Relaxed surfaces of BaZr4N6 (P2/m)

Miller indices refer to the conventional cell with roughly a = 5.7 Å, b = 3.3 Å, c = 9.2 Å, beta = 91.7°. A slab's termination, or an adsorbate's site, needn't be the most stable one. Unless it was free, the lattice is the bulk crystal's, which may come from another functional.

A (001) slab (2 Ba, 12 N and 8 Zr atoms), relaxed in r2SCAN with the first 9 atoms held:
22
Lattice="3.317 0 0 0 5.6403 0 0 0 31.9121" pbc="T T F"
N 1.658 2.663 12.455
N 0 5.483 12.455
Zr 1.658 4.502 13.815
Zr 0 1.72 13.963
N 0 3.631 14.811
N 1.658 0.736 14.902
Ba 0 5.325 17.01
N 1.658 4.274 19.119
N 0 1.379 19.21
Ba 0 0.001 8.145
N 1.658 4.605 9.944
N 0 1.681 10.094
Zr 0 3.59 10.984
Zr 1.658 0.821 11.148
Zr 0 3.289 20.121
Zr 1.658 0.499 20.242
N 1.658 2.382 21.484
N 0 5.163 21.524
Zr 0 1.389 23.091
Zr 1.658 4.203 23.053
N 1.658 0.465 23.841
N 0 3.29 23.847
